Relaxed surfaces of PdMo2 (C2/m)

Miller indices refer to the conventional cell with roughly a = 4.4 Å, b = 9.4 Å, c = 15.5 Å, beta = 93.2°. A slab's termination, or an adsorbate's site, needn't be the most stable one. Unless it was free, the lattice is the bulk crystal's, which may come from another functional.

A (001) slab (14 Mo and 7 Pd atoms), relaxed in RPBE:
21
Lattice="4.5146 0 0 2.2573 4.7728 0 0 0 27.8119" pbc="T T F"
Pd 3.56 0 7.302
Pd 1.31 1.589 7.335
Pd 3.568 3.184 7.335
Mo 1.86 0 9.545
Mo 4.115 1.562 9.451
Mo 1.857 3.21 9.451
Mo 1.834 1.616 11.626
Mo 4.091 3.157 11.626
Mo 4.095 0 11.736
Pd 1.817 0 13.906
Mo 4.074 1.703 13.906
Mo 1.817 3.07 13.906
Mo 4.054 0 16.076
Mo 1.8 1.616 16.186
Mo 4.057 3.157 16.186
Mo 1.774 0 18.266
Mo 4.034 1.562 18.361
Mo 1.776 3.21 18.361
Pd 0.074 0 20.51
Pd 2.323 1.589 20.477
Pd 4.581 3.184 20.477

A (001) slab with F added as an adsorbate (1 F, 28 Mo and 14 Pd atoms), relaxed in RPBE with the first 30 atoms held:
43
Lattice="2.2573 4.7728 0 -6.7719 4.7728 0 0 0 27.8119" pbc="T T F"
Pd -0.947 3.184 6.085
Pd -3.212 4.773 6.052
Pd 1.302 4.773 6.052
Pd -5.462 6.362 6.085
Pd -0.947 6.362 6.085
Pd -3.204 7.956 6.085
Mo -0.4 1.562 8.201
Mo -2.657 3.21 8.201
Mo -2.657 6.335 8.201
Mo -4.915 7.983 8.201
Mo -4.912 4.773 8.295
Mo -0.397 4.773 8.295
Mo -0.424 3.157 10.376
Mo -4.938 6.388 10.376
Mo -0.424 6.388 10.376
Mo -2.681 7.93 10.376
Mo -2.677 4.773 10.486
Mo 1.837 4.773 10.486
Mo -0.441 1.703 12.656
Mo -2.698 3.07 12.656
Pd -4.955 4.773 12.656
Pd -0.441 4.773 12.656
Mo -2.698 6.476 12.656
Mo -4.955 7.842 12.656
Mo -2.718 4.773 14.826
Mo 1.796 4.773 14.826
Mo -0.457 3.157 14.936
Mo -4.972 6.388 14.936
Mo -0.457 6.388 14.936
Mo -2.715 7.93 14.936
Mo -5.01 4.778 17.019
Mo -0.494 4.763 17.048
Mo -0.491 1.557 17.107
Mo -2.749 3.21 17.095
Mo -2.73 6.364 17.131
Mo -4.99 7.952 17.14
Pd -2.199 1.59 19.215
Pd -4.454 3.213 19.221
Pd 0.07 3.173 19.234
Pd -6.716 4.786 19.246
Pd -2.188 4.754 19.24
Pd -4.442 6.336 19.242
F -3.751 4.746 20.929

A (001) slab with F added as an adsorbate (1 F, 28 Mo and 14 Pd atoms), relaxed in RPBE with the first 30 atoms held:
43
Lattice="2.2573 4.7728 0 -6.7719 4.7728 0 0 0 27.8119" pbc="T T F"
Pd -0.947 3.184 6.085
Pd -3.212 4.773 6.052
Pd 1.302 4.773 6.052
Pd -5.462 6.362 6.085
Pd -0.947 6.362 6.085
Pd -3.204 7.956 6.085
Mo -0.4 1.562 8.201
Mo -2.657 3.21 8.201
Mo -2.657 6.335 8.201
Mo -4.915 7.983 8.201
Mo -4.912 4.773 8.295
Mo -0.397 4.773 8.295
Mo -0.424 3.157 10.376
Mo -4.938 6.388 10.376
Mo -0.424 6.388 10.376
Mo -2.681 7.93 10.376
Mo -2.677 4.773 10.486
Mo 1.837 4.773 10.486
Mo -0.441 1.703 12.656
Mo -2.698 3.07 12.656
Pd -4.955 4.773 12.656
Pd -0.441 4.773 12.656
Mo -2.698 6.476 12.656
Mo -4.955 7.842 12.656
Mo -2.718 4.773 14.826
Mo 1.796 4.773 14.826
Mo -0.457 3.157 14.936
Mo -4.972 6.388 14.936
Mo -0.457 6.388 14.936
Mo -2.715 7.93 14.936
Mo -0.481 4.748 17.044
Mo -5.013 4.789 17.011
Mo -0.499 1.564 17.118
Mo -2.763 3.195 17.1
Mo -2.732 6.364 17.13
Mo -4.982 7.958 17.142
Pd -2.223 1.611 19.22
Pd -4.476 3.234 19.221
Pd 0.07 3.161 19.236
Pd -2.165 4.738 19.24
Pd -4.442 6.301 19.235
Pd -6.73 4.8 19.251
F -5.085 4.772 20.947

A (001) slab with F added as an adsorbate (1 F, 28 Mo and 14 Pd atoms), relaxed in RPBE with the first 30 atoms held:
43
Lattice="2.2573 4.7728 0 -6.7719 4.7728 0 0 0 27.8119" pbc="T T F"
Pd -0.947 3.184 6.085
Pd -3.212 4.773 6.052
Pd 1.302 4.773 6.052
Pd -5.462 6.362 6.085
Pd -0.947 6.362 6.085
Pd -3.204 7.956 6.085
Mo -0.4 1.562 8.201
Mo -2.657 3.21 8.201
Mo -2.657 6.335 8.201
Mo -4.915 7.983 8.201
Mo -4.912 4.773 8.295
Mo -0.397 4.773 8.295
Mo -0.424 3.157 10.376
Mo -4.938 6.388 10.376
Mo -0.424 6.388 10.376
Mo -2.681 7.93 10.376
Mo -2.677 4.773 10.486
Mo 1.837 4.773 10.486
Mo -0.441 1.703 12.656
Mo -2.698 3.07 12.656
Pd -4.955 4.773 12.656
Pd -0.441 4.773 12.656
Mo -2.698 6.476 12.656
Mo -4.955 7.842 12.656
Mo -2.718 4.773 14.826
Mo 1.796 4.773 14.826
Mo -0.457 3.157 14.936
Mo -4.972 6.388 14.936
Mo -0.457 6.388 14.936
Mo -2.715 7.93 14.936
Mo -0.492 4.763 17.025
Mo -0.478 1.564 17.146
Mo -2.747 3.194 17.124
Mo -4.991 4.79 17.061
Mo -2.743 6.344 17.094
Mo -5.013 7.984 17.089
Pd -2.181 1.579 19.238
Pd -4.448 3.168 19.214
Pd 0.053 3.201 19.226
Pd -2.184 4.774 19.242
Pd -4.449 6.394 19.217
Pd -6.687 4.75 19.253
F -3.725 7.929 20.927
